Relaxed structures from a DFT study of interstitial H in amorphous In-Ga-Zn oxide (In:Ga:Zn = 3:1:2)

They can include metastable forms and reference structures, such as a clean host or a free molecule. Learned potentials proposed many of the starting structures, and made any amorphous part.

A periodic cell (Ga12HIn36O96Zn24, charge +1), relaxed in r2SCAN:
169
Lattice="12.8724 0 0 0 12.8724 0 0 0 12.8724" pbc="T T T"
O 0.713 2.951 0.103
O 8.305 9.338 0.082
O 8.87 5.077 0.222
O 4.575 2.247 0.297
In 2.484 11.896 0.392
In 1.717 7.547 0.458
Zn 8.06 11.291 0.453
In 11.552 11.886 0.493
O 3.805 10.393 0.62
Zn 2.404 2.032 0.662
Ga 11.832 2.462 0.894
O 11.849 4.828 0.994
Ga 7.141 5.277 1.096
In 5.824 0.846 1.163
Zn 8.489 2.421 1.231
Ga 0.833 4.395 1.446
O 7.543 7.038 1.376
Ga 11.912 8.672 1.396
O 12.132 0.686 1.521
Ga 4.843 7.392 1.523
O 10.448 7.557 1.567
In 4.641 3.908 1.682
Zn 10.112 4.929 1.764
O 7.073 3.665 1.942
O 3.065 7.174 1.94
O 2.331 0.519 1.999
O 10.207 2.846 2.006
O 2.576 3.719 2.02
O 0.755 8.644 2.124
In 7.516 8.973 2.071
O 11.466 10.354 2.074
O 7.127 10.984 2.072
O 5.444 5.767 2.25
Zn 4.797 10.612 2.229
O 7.562 1.092 2.316
O 5.499 8.737 2.609
O 12.799 2.951 2.655
O 5.089 12.495 2.712
O 0.935 5.696 2.908
H 1.866 5.989 2.861
O 4.957 2.388 3.134
In 0.534 0.878 3.299
O 9.192 5.448 3.335
In 2.264 8.406 3.497
Ga 11.136 2.905 3.597
In 7.154 12.373 3.636
In 3.68 0.828 3.665
In 9.861 7.357 3.653
O 3.462 10.125 3.696
In 6.947 2.693 3.792
O 8.671 9.011 3.8
Zn 2.497 3.801 4.148
In 12.35 10.109 4.08
O 0.811 11.822 4.106
Zn 5.686 5.857 4.216
O 11.751 7.792 4.309
O 11.618 1.412 4.636
O 2.116 1.926 4.634
O 8.966 11.849 4.599
O 4.102 4.753 4.742
O 8.97 2.66 4.751
In 12.747 5.944 4.786
O 3.582 7.438 4.788
In 5.064 8.993 4.752
O 11.318 4.269 4.885
O 6.444 10.696 4.911
O 6.827 4.384 5.127
O 6.383 7.412 5.115
O 1.082 9.141 5.131
Ga 8.26 10.237 5.088
O 6.78 0.968 5.174
Zn 10.603 12.672 5.172
In 8.968 4.744 5.312
In 2.359 10.948 5.346
O 1.657 5.084 5.618
O 3.66 12.68 5.551
O 9.339 6.8 5.79
O 11.506 11.079 5.823
Ga 3.239 6.085 5.992
Ga 8.205 1.604 6.142
Zn 5.205 3.876 6.132
Zn 5.284 11.717 6.223
In 11.068 2.648 6.437
O 4.152 10.08 6.39
O 9.833 0.915 6.699
In 2.746 1.391 6.738
In 7.626 7.51 6.738
O 12.697 6.559 6.823
O 8.457 9.632 6.825
Zn 10.851 7.142 6.915
O 4.642 2.338 7.061
O 9.506 3.97 7.245
In 0.724 8.518 7.229
Zn 10.263 10.332 7.218
O 0.529 0.857 7.316
O 4.455 5.375 7.304
O 1.513 10.655 7.316
O 2.611 7.419 7.435
Zn 0.984 5.055 7.564
O 12.374 3.677 7.705
Zn 4.184 8.677 7.672
O 11.453 8.89 7.666
O 7.526 2.17 7.792
In 12.719 11.819 7.824
O 2.15 3.083 7.895
O 6.237 12.02 7.858
O 6.152 8.38 8.005
O 7.405 5.8 8.095
In 5.721 1.148 8.368
Ga 0.561 2.31 8.443
Ga 7.673 3.919 8.524
O 10.765 11.771 8.485
O 3.368 0.34 8.587
Zn 9.607 0.674 8.615
Zn 5.638 6.449 8.582
In 7.114 10.285 8.621
O 10.25 6.52 8.687
In 3.758 4.209 8.951
In 10.793 4.432 9.018
In 2.861 11.215 9.023
O 10.714 2.169 9.203
O 5.954 3.742 9.44
O 1.837 5.277 9.375
O 3.516 9.238 9.396
O 0.484 8.219 9.472
In 2.448 7.295 9.698
In 11.062 8.229 9.689
O 8.829 9.661 9.706
Zn 8.614 6.337 9.795
O 0.881 11.421 9.765
O 8.521 12.704 9.928
O 8.841 4.317 9.966
O 4.377 6.295 10.008
O 0.477 2.046 10.248
O 5.412 1.092 10.43
Zn 3.357 1.154 10.464
In 10.062 11.351 10.509
O 12.168 4.632 10.605
O 6.105 10.229 10.568
O 3.341 3.175 10.742
Ga 11.516 1.784 10.789
O 11.348 9.828 10.982
O 3.652 11.518 11.005
Zn 5.542 12.081 11.049
In 1.305 3.961 11.094
O 7.477 7.132 11.091
In 0.543 9.686 11.11
Zn 0.741 12.834 11.095
O 11.683 0.006 11.247
Zn 7.553 9.101 11.174
O 10.358 6.937 11.268
In 5.667 3.029 11.428
Zn 5.649 6.428 11.488
In 4.225 9.509 11.537
Zn 8.145 0.622 11.589
O 2.306 8.492 11.59
Zn 9.132 3.678 11.759
O 2.27 0.711 12.029
O 7.702 2.358 12.25
O 10.713 2.551 12.235
In 12.003 6.002 12.158
O 5.802 4.818 12.628
O 5.009 7.861 12.636
O 12.624 8.033 12.633
O 9.595 12.054 12.558
O 6.664 12.522 12.561
O 1.298 5.554 12.689
O 0.608 11.172 12.669
In 9.032 7.304 12.788

A periodic cell (Ga12HIn36O96Zn24, charge +1), relaxed in HSE06:
169
Lattice="12.8724 0 0 0 12.8724 0 0 0 12.8724" pbc="T T T"
O 0.643 2.947 0.085
O 8.265 9.321 0.081
O 8.882 5.086 0.227
O 4.663 2.209 0.276
In 1.725 7.523 0.433
Zn 8.072 11.269 0.45
In 2.488 11.909 0.378
In 11.572 11.854 0.505
Zn 2.377 2.029 0.649
O 3.815 10.428 0.616
Ga 11.835 2.381 0.905
O 11.899 4.988 1.086
Ga 7.144 5.27 1.092
In 5.857 0.802 1.156
Zn 8.499 2.429 1.243
Ga 0.835 4.375 1.428
O 7.511 7.036 1.355
Ga 11.919 8.631 1.416
Ga 4.831 7.37 1.526
O 12.125 0.636 1.554
In 4.662 3.874 1.643
O 10.4 7.608 1.572
Zn 10.123 4.933 1.766
O 2.607 3.655 1.873
O 3.05 7.157 1.942
O 2.331 0.503 1.997
O 10.238 2.859 2
O 7.1 3.67 1.954
O 0.745 8.469 2.129
In 7.498 8.963 2.07
O 11.546 10.328 2.101
O 7.137 10.979 2.078
O 5.426 5.74 2.238
Zn 4.787 10.618 2.24
O 7.571 1.086 2.311
O 12.812 2.918 2.626
O 5.486 8.726 2.602
O 5.1 12.508 2.718
H 1.917 6 2.816
O 4.965 2.405 3.135
O 1.128 5.471 3.052
In 0.552 0.875 3.314
O 9.21 5.458 3.349
In 2.254 8.405 3.499
In 3.686 0.858 3.648
Ga 11.171 2.914 3.586
In 7.176 12.373 3.635
In 9.868 7.358 3.659
O 3.443 10.112 3.688
In 6.945 2.687 3.789
O 8.636 8.975 3.803
Zn 2.428 3.867 4.115
In 12.345 10.157 4.109
O 0.814 11.838 4.129
Zn 5.665 5.83 4.209
O 11.761 7.737 4.295
O 11.619 1.426 4.638
O 2.122 1.957 4.605
O 8.978 11.816 4.571
O 8.966 2.693 4.746
O 4.058 4.77 4.748
In 5.047 8.984 4.739
In 12.765 5.94 4.806
O 3.54 7.457 4.816
O 11.364 4.27 4.861
O 6.438 10.689 4.893
O 6.807 4.37 5.124
O 6.335 7.398 5.126
O 1.06 9.163 5.117
Ga 8.249 10.223 5.075
O 6.833 0.971 5.16
Zn 10.575 12.691 5.19
In 8.942 4.755 5.307
In 2.36 10.948 5.343
O 3.638 12.682 5.518
O 1.64 5.1 5.711
O 9.312 6.803 5.801
O 11.492 11.092 5.829
Ga 3.223 6.087 6.008
Zn 5.154 3.867 6.125
Ga 8.208 1.671 6.155
Zn 5.275 11.719 6.195
In 11.08 2.688 6.405
O 4.147 10.083 6.359
O 9.831 0.962 6.699
In 2.758 1.391 6.725
In 7.599 7.519 6.718
O 12.677 6.585 6.83
O 8.448 9.629 6.811
Zn 10.827 7.138 6.927
O 4.675 2.251 6.963
O 9.556 3.985 7.207
In 0.713 8.525 7.22
Zn 10.259 10.326 7.242
O 0.571 0.847 7.329
O 4.428 5.359 7.324
O 1.509 10.65 7.316
O 2.597 7.44 7.454
Zn 0.95 5.091 7.603
O 12.387 3.656 7.715
Zn 4.157 8.713 7.67
O 11.45 8.885 7.677
O 7.489 2.231 7.784
In 12.736 11.825 7.823
O 6.222 12.013 7.846
O 2.204 3.058 7.932
O 6.135 8.387 7.986
O 7.397 5.809 8.094
In 5.709 1.136 8.341
Ga 0.598 2.31 8.438
O 10.793 11.781 8.483
O 3.37 0.332 8.587
Zn 9.664 0.681 8.612
Ga 7.609 3.946 8.563
Zn 5.622 6.462 8.563
In 7.08 10.282 8.611
O 10.273 6.505 8.71
In 3.727 4.267 9.014
In 10.781 4.409 9.012
In 2.851 11.232 9.044
O 10.702 2.196 9.245
O 1.814 5.303 9.399
O 3.502 9.264 9.401
O 5.913 3.771 9.472
O 0.493 8.226 9.475
In 2.447 7.321 9.695
In 11.134 8.181 9.692
O 8.781 9.72 9.697
Zn 8.626 6.343 9.799
O 0.882 11.422 9.77
O 8.576 12.732 9.935
O 8.826 4.322 9.957
O 4.365 6.318 10.002
O 0.473 2.057 10.24
O 5.422 1.101 10.398
Zn 3.361 1.193 10.454
In 10.067 11.343 10.501
O 12.145 4.65 10.616
O 6.073 10.222 10.562
Ga 11.525 1.796 10.807
O 3.303 3.197 10.767
O 11.357 9.821 10.925
O 3.646 11.523 11.018
Zn 5.537 12.086 11.04
In 1.272 3.967 11.097
O 7.474 7.136 11.085
In 0.539 9.693 11.116
Zn 0.737 12.841 11.092
Zn 7.541 9.106 11.158
O 11.69 0.022 11.27
O 10.361 6.956 11.288
In 5.708 3.009 11.436
Zn 5.643 6.43 11.497
In 4.214 9.52 11.548
Zn 8.163 0.623 11.587
O 2.298 8.504 11.59
Zn 9.145 3.69 11.755
O 2.272 0.718 12.026
O 7.731 2.362 12.244
In 11.994 6.01 12.174
O 10.723 2.558 12.255
O 6.692 12.51 12.541
O 5.821 4.804 12.62
O 4.959 7.847 12.637
O 12.624 8.041 12.628
O 9.639 11.988 12.569
O 1.297 5.543 12.68
O 0.617 11.168 12.673
In 9.015 7.31 12.789

A periodic cell (Ga12HIn36O96Zn24, charge +1), relaxed in r2SCAN:
169
Lattice="12.8724 0 0 0 12.8724 0 0 0 12.8724" pbc="T T T"
O 0.609 3.017 0.064
O 8.316 9.342 0.054
O 4.646 2.214 0.191
O 8.885 5.108 0.243
In 2.515 11.928 0.306
Zn 8.085 11.3 0.424
In 1.745 7.563 0.481
In 11.561 11.809 0.473
Zn 2.319 2.044 0.604
O 3.792 10.403 0.608
Ga 11.861 2.378 0.88
O 11.891 5.072 1.075
Ga 7.162 5.27 1.139
In 5.816 0.832 1.189
Zn 8.537 2.391 1.234
O 7.399 7.077 1.292
Ga 0.823 4.521 1.418
Ga 11.897 8.606 1.413
O 12.123 0.614 1.506
Ga 4.996 7.401 1.474
In 4.655 3.889 1.568
O 10.349 7.613 1.594
O 2.594 3.667 1.73
Zn 10.14 4.943 1.78
O 3.2 7.261 1.844
O 7.124 3.64 1.922
O 2.321 0.495 1.951
O 10.275 2.872 1.997
In 7.603 8.998 2.078
O 11.539 10.311 2.066
O 7.306 11.007 2.096
O 0.701 8.417 2.233
O 7.587 1.081 2.32
O 5.427 5.724 2.276
Zn 4.664 10.531 2.276
O 0 2.867 2.619
O 5.579 8.764 2.601
O 5.076 12.398 2.707
O 4.993 2.266 2.94
O 1.108 5.368 3.154
In 0.523 0.746 3.276
O 9.132 5.456 3.314
In 2.28 8.056 3.543
In 3.669 0.802 3.619
Ga 11.254 2.908 3.568
In 7.151 12.363 3.63
Zn 2.113 3.696 3.712
In 9.87 7.334 3.695
O 3.417 9.892 3.712
In 6.911 2.678 3.759
O 8.702 9.005 3.843
In 12.416 9.966 4.083
O 0.845 11.7 4.082
Zn 5.479 5.88 4.245
O 11.742 7.783 4.372
O 2.064 1.89 4.545
O 11.612 1.386 4.613
O 3.976 4.314 4.556
In 5.106 8.949 4.739
O 8.937 11.885 4.681
O 8.874 2.664 4.787
In 12.829 5.915 4.789
O 3.756 7.192 4.804
O 11.311 4.246 4.872
O 6.444 10.678 4.896
O 6.707 4.397 5.061
H 3.23 4.675 5.09
O 6.416 7.38 5.118
Ga 8.259 10.245 5.097
O 6.695 0.953 5.166
O 1.158 8.972 5.171
Zn 10.622 12.648 5.168
In 8.865 4.745 5.285
In 2.385 10.836 5.322
O 3.63 12.661 5.518
O 1.827 5.221 5.834
O 9.33 6.768 5.798
O 11.546 11.048 5.798
Ga 8.146 1.549 6.13
Zn 5.185 3.842 6.115
Zn 5.283 11.721 6.173
Ga 3.159 6.387 6.344
In 10.971 2.671 6.394
O 4.191 10.048 6.359
O 9.804 0.913 6.684
In 2.709 1.395 6.691
In 7.637 7.525 6.747
O 12.691 6.542 6.825
O 8.467 9.643 6.836
Zn 10.852 7.117 6.908
O 4.575 2.397 7.142
O 9.435 3.99 7.241
Zn 10.278 10.34 7.179
O 0.541 0.834 7.284
O 4.46 5.389 7.256
In 0.672 8.537 7.286
O 1.522 10.642 7.3
Zn 0.942 5.02 7.613
O 2.653 7.646 7.576
O 12.316 3.653 7.675
O 11.427 8.883 7.678
O 7.482 2.15 7.776
Zn 4.325 8.849 7.815
In 12.721 11.807 7.777
O 6.247 12.011 7.808
O 2.094 3.063 7.881
O 7.4 5.792 8.062
O 6.218 8.395 8.069
In 5.687 1.11 8.337
Ga 0.507 2.285 8.409
Ga 7.684 3.907 8.497
O 10.767 11.776 8.457
O 3.383 0.35 8.562
Zn 9.589 0.669 8.6
Zn 5.665 6.423 8.606
In 7.192 10.342 8.632
O 10.232 6.529 8.684
In 3.755 4.154 8.899
In 10.77 4.439 9.007
In 2.84 11.263 9.048
O 10.656 2.179 9.21
O 5.961 3.795 9.435
O 1.865 5.3 9.354
O 0.475 8.214 9.493
O 3.531 9.322 9.474
In 10.965 8.281 9.699
O 8.88 9.637 9.716
O 0.859 11.427 9.743
Zn 8.592 6.332 9.763
In 2.456 7.316 9.771
O 8.495 12.665 9.896
O 8.828 4.323 9.964
O 4.379 6.323 9.993
O 0.434 2.058 10.217
O 5.431 1.104 10.395
Zn 3.378 1.184 10.465
O 6.134 10.279 10.545
In 10.087 11.374 10.494
O 12.166 4.661 10.573
O 3.313 3.185 10.706
Ga 11.487 1.805 10.784
O 11.351 9.852 11.009
O 3.656 11.587 11.042
In 1.294 3.966 11.061
O 7.478 7.133 11.058
In 0.538 9.678 11.111
Zn 5.565 12.113 11.055
Zn 0.709 12.85 11.059
O 11.664 0.023 11.22
Zn 7.53 9.098 11.167
O 10.356 6.963 11.274
In 5.745 3.025 11.404
Zn 5.656 6.422 11.476
Zn 8.156 0.614 11.569
O 2.317 8.513 11.607
In 4.248 9.548 11.554
Zn 9.142 3.712 11.768
O 2.22 0.763 11.987
In 12.022 6.045 12.118
O 7.756 2.358 12.228
O 10.712 2.571 12.246
O 9.617 12.065 12.531
O 5.832 4.822 12.628
O 1.308 5.596 12.639
O 5.081 7.905 12.581
O 12.643 8.065 12.646
O 0.628 11.185 12.634
O 6.682 12.533 12.567
In 8.997 7.299 12.773

A periodic cell (Ga12HIn36O96Zn24, charge +1), relaxed in HSE06:
169
Lattice="12.8724 0 0 0 12.8724 0 0 0 12.8724" pbc="T T T"
O 0.592 3.015 0.07
O 8.288 9.323 0.058
O 4.708 2.207 0.184
O 8.883 5.108 0.243
In 2.509 11.926 0.299
Zn 8.093 11.281 0.421
In 1.735 7.547 0.47
In 11.571 11.8 0.497
Zn 2.282 2.03 0.613
O 3.793 10.422 0.603
Ga 11.856 2.358 0.891
O 11.886 5.079 1.088
Ga 7.153 5.267 1.125
In 5.834 0.815 1.187
Zn 8.535 2.406 1.256
O 7.399 7.067 1.296
Ga 0.813 4.512 1.423
Ga 11.905 8.59 1.429
O 12.125 0.599 1.52
Ga 4.976 7.397 1.467
In 4.662 3.868 1.55
O 10.343 7.622 1.594
O 2.606 3.659 1.706
Zn 10.129 4.935 1.784
O 3.187 7.283 1.836
O 7.13 3.655 1.943
O 2.325 0.476 1.95
O 10.287 2.869 2.009
In 7.584 8.989 2.075
O 11.571 10.297 2.084
O 7.327 10.999 2.104
O 0.71 8.368 2.215
O 7.58 1.085 2.319
O 5.402 5.714 2.253
Zn 4.662 10.539 2.273
O 0.008 2.838 2.611
O 5.569 8.759 2.591
O 5.093 12.407 2.7
O 4.985 2.273 2.948
O 1.097 5.326 3.156
In 0.533 0.739 3.285
O 9.165 5.465 3.341
In 2.285 8.098 3.527
In 3.678 0.794 3.612
Ga 11.278 2.905 3.571
In 7.181 12.362 3.625
Zn 2.139 3.676 3.69
In 9.876 7.341 3.696
O 3.417 9.908 3.711
In 6.895 2.675 3.766
O 8.663 8.967 3.843
In 12.402 9.988 4.106
O 0.838 11.703 4.092
Zn 5.465 5.867 4.232
O 11.747 7.778 4.348
O 2.074 1.869 4.529
O 11.615 1.393 4.627
O 3.946 4.345 4.572
In 5.1 8.952 4.728
O 8.959 11.849 4.652
O 8.862 2.696 4.789
In 12.836 5.914 4.774
O 3.727 7.219 4.804
O 11.347 4.24 4.865
O 6.446 10.676 4.883
O 6.747 0.945 5.145
O 6.686 4.389 5.064
H 3.19 4.697 5.093
O 6.376 7.375 5.134
Ga 8.255 10.232 5.084
O 1.147 8.992 5.156
Zn 10.61 12.657 5.187
In 8.835 4.756 5.287
In 2.38 10.839 5.322
O 3.617 12.64 5.495
O 1.823 5.241 5.84
O 9.311 6.769 5.808
O 11.543 11.05 5.808
Ga 8.145 1.6 6.142
Zn 5.139 3.84 6.127
Zn 5.282 11.716 6.161
Ga 3.157 6.397 6.34
O 4.189 10.043 6.338
In 10.975 2.703 6.38
O 9.799 0.95 6.684
In 2.73 1.378 6.687
In 7.62 7.536 6.73
O 12.689 6.553 6.798
O 8.461 9.637 6.823
Zn 10.842 7.093 6.916
O 4.627 2.262 6.992
O 9.457 4.002 7.227
Zn 10.282 10.326 7.2
O 0.596 0.828 7.308
O 4.435 5.383 7.276
In 0.665 8.54 7.265
O 1.517 10.636 7.302
Zn 0.932 5.034 7.606
O 2.64 7.648 7.575
O 12.335 3.633 7.683
O 11.428 8.862 7.676
O 7.456 2.193 7.773
Zn 4.299 8.871 7.809
In 12.741 11.815 7.78
O 6.234 12.005 7.813
O 2.163 3.066 7.897
O 6.201 8.399 8.05
O 7.403 5.804 8.066
In 5.678 1.107 8.325
Ga 0.567 2.296 8.406
Ga 7.658 3.928 8.514
O 10.797 11.781 8.452
O 3.381 0.344 8.576
Zn 9.633 0.672 8.598
Zn 5.662 6.447 8.587
In 7.165 10.336 8.627
O 10.271 6.503 8.707
In 3.725 4.259 8.994
In 10.77 4.412 9.012
In 2.837 11.275 9.072
O 10.647 2.201 9.24
O 1.829 5.334 9.371
O 5.93 3.805 9.452
O 0.476 8.226 9.485
O 3.517 9.332 9.476
In 11.046 8.23 9.696
O 8.843 9.683 9.703
O 0.865 11.421 9.749
Zn 8.615 6.333 9.771
In 2.443 7.343 9.764
O 8.548 12.692 9.913
O 8.821 4.323 9.96
O 4.366 6.325 9.98
O 0.434 2.072 10.209
O 5.431 1.115 10.379
Zn 3.376 1.227 10.464
O 6.112 10.272 10.544
In 10.096 11.363 10.485
O 12.145 4.672 10.593
O 3.258 3.214 10.732
Ga 11.497 1.804 10.789
O 11.36 9.836 10.95
In 1.256 3.976 11.077
O 7.481 7.134 11.053
In 0.535 9.684 11.117
O 3.658 11.579 11.052
Zn 5.564 12.118 11.054
Zn 0.704 12.847 11.062
O 11.666 0.027 11.222
Zn 7.532 9.101 11.151
O 10.356 6.976 11.29
In 5.801 3.006 11.41
Zn 5.659 6.422 11.476
Zn 8.194 0.606 11.591
O 2.304 8.513 11.605
In 4.239 9.551 11.56
Zn 9.162 3.713 11.766
O 2.224 0.754 11.988
In 12.003 6.044 12.144
O 7.781 2.36 12.231
O 10.721 2.558 12.255
O 9.652 12.011 12.54
O 5.843 4.81 12.616
O 1.287 5.591 12.65
O 5.056 7.897 12.574
O 12.634 8.063 12.646
O 0.623 11.183 12.636
O 6.702 12.533 12.561
In 8.99 7.301 12.78

A periodic cell (Ga12HIn36O96Zn24, charge +1), relaxed in r2SCAN:
169
Lattice="12.8724 0 0 0 12.8724 0 0 0 12.8724" pbc="T T T"
O 8.36 9.372 0.047
O 0.666 3.008 0.102
O 4.654 2.252 0.2
O 8.906 5.123 0.233
In 1.745 7.553 0.433
Zn 8.062 11.32 0.443
O 3.872 10.566 0.533
In 11.555 11.858 0.51
In 2.387 11.918 0.559
Zn 2.338 2.062 0.677
Ga 11.886 2.434 0.905
O 11.915 4.99 1.075
Ga 7.18 5.301 1.141
In 5.778 0.819 1.185
Zn 8.509 2.415 1.258
O 7.465 7.101 1.268
Ga 4.96 7.434 1.447
Ga 11.914 8.636 1.369
O 12.148 0.66 1.531
Ga 0.871 4.51 1.541
In 4.651 3.934 1.584
O 10.408 7.583 1.562
Zn 10.153 4.973 1.773
O 3.182 7.264 1.81
O 2.607 3.68 1.874
O 7.114 3.672 1.934
O 10.243 2.882 1.978
In 7.577 9.016 2.047
O 2.294 0.555 2.066
O 11.499 10.318 2.062
O 7.175 11.022 2.068
O 5.458 5.775 2.234
O 0.712 8.478 2.161
Zn 4.708 10.572 2.242
O 7.542 1.098 2.321
O 12.824 2.929 2.647
O 5.562 8.777 2.572
O 5.029 12.466 2.733
O 4.969 2.364 3.008
O 1.139 5.509 3.192
O 9.112 5.477 3.286
In 0.518 0.861 3.355
In 2.216 8.047 3.511
Ga 11.179 2.923 3.56
O 3.381 9.933 3.623
In 7.106 12.382 3.637
In 3.671 0.904 3.694
In 9.863 7.355 3.655
In 6.907 2.706 3.773
O 8.709 9.04 3.788
Zn 2.348 3.999 4.063
In 12.361 10.015 4.079
O 0.791 11.768 4.089
Zn 5.568 5.865 4.216
O 11.714 7.78 4.401
O 11.575 1.413 4.617
O 2.083 1.998 4.647
O 8.909 11.893 4.638
In 5.046 8.96 4.692
O 8.906 2.659 4.786
O 4.056 4.694 4.761
In 12.783 5.88 4.82
O 3.64 7.337 4.836
O 11.24 4.276 4.854
O 6.418 10.682 4.884
O 6.765 4.381 5.116
O 6.4 7.409 5.055
O 1.103 9.032 5.112
Ga 8.237 10.25 5.065
O 6.673 0.982 5.17
In 2.364 10.856 5.247
Zn 10.581 12.661 5.171
In 8.885 4.759 5.268
O 3.602 12.668 5.522
O 9.318 6.787 5.768
O 11.481 11.052 5.79
O 1.676 5.019 5.868
Ga 8.11 1.587 6.149
Zn 5.165 3.851 6.142
Ga 3.241 6.025 6.077
Zn 5.249 11.71 6.18
O 4.142 10.065 6.326
In 10.931 2.688 6.353
O 9.761 0.924 6.691
In 2.607 1.358 6.713
In 7.61 7.522 6.692
O 12.664 6.543 6.842
Zn 10.848 7.208 6.838
O 8.443 9.627 6.797
O 4.44 2.455 7.177
In 0.745 8.478 7.207
Zn 10.238 10.306 7.196
O 0.421 0.778 7.278
O 9.433 3.991 7.253
O 4.533 5.408 7.344
O 1.531 10.611 7.264
O 2.632 7.421 7.468
O 12.308 3.683 7.618
Zn 4.173 8.693 7.635
O 7.38 2.231 7.737
Zn 0.931 5.073 7.688
O 11.489 8.918 7.656
In 12.707 11.709 7.761
O 6.232 12.032 7.802
O 6.147 8.419 7.963
O 1.899 2.86 8.115
O 7.434 5.845 8.096
In 5.597 1.133 8.295
O 3.372 0.342 8.515
Ga 0.116 2.142 8.48
Ga 7.703 3.948 8.493
O 10.77 11.726 8.469
Zn 9.698 0.606 8.583
Zn 5.701 6.559 8.609
O 10.262 6.558 8.634
In 7.113 10.302 8.582
H 2.377 2.596 8.928
In 2.87 11.222 8.947
In 10.816 4.501 8.957
O 10.964 2.042 9.12
In 3.947 4.379 9.097
O 1.916 5.279 9.389
O 3.543 9.261 9.378
O 6.046 3.87 9.541
O 0.499 8.201 9.471
In 2.473 7.333 9.714
In 11.114 8.211 9.669
O 8.825 9.69 9.672
O 0.902 11.404 9.743
Zn 8.648 6.348 9.758
O 8.92 4.293 9.937
O 8.604 12.766 9.946
O 4.426 6.353 10.034
O 0.462 1.972 10.297
O 5.481 1.131 10.375
O 12.198 4.644 10.543
O 6.143 10.26 10.537
In 10.066 11.325 10.508
Zn 3.462 0.997 10.586
O 3.24 3.058 10.56
O 3.748 11.645 10.849
Ga 11.525 1.718 10.859
O 7.525 7.153 11.048
O 11.357 9.81 10.966
Zn 5.663 12.12 10.998
In 1.297 3.916 11.078
In 0.554 9.694 11.105
Zn 0.784 12.821 11.074
O 10.396 6.912 11.243
Zn 7.567 9.123 11.159
O 11.707 12.814 11.28
In 5.868 2.99 11.449
Zn 5.72 6.462 11.517
In 4.239 9.612 11.5
Zn 8.268 0.633 11.645
O 2.337 8.549 11.581
Zn 9.198 3.749 11.768
O 2.265 0.683 12.112
In 12.054 5.998 12.137
O 7.821 2.389 12.244
O 10.739 2.567 12.242
O 5.857 4.831 12.622
O 5.097 7.97 12.565
O 12.646 8.047 12.601
O 9.607 12.074 12.56
O 6.705 12.584 12.55
O 1.324 5.569 12.657
In 9.049 7.32 12.75
O 0.608 11.135 12.703
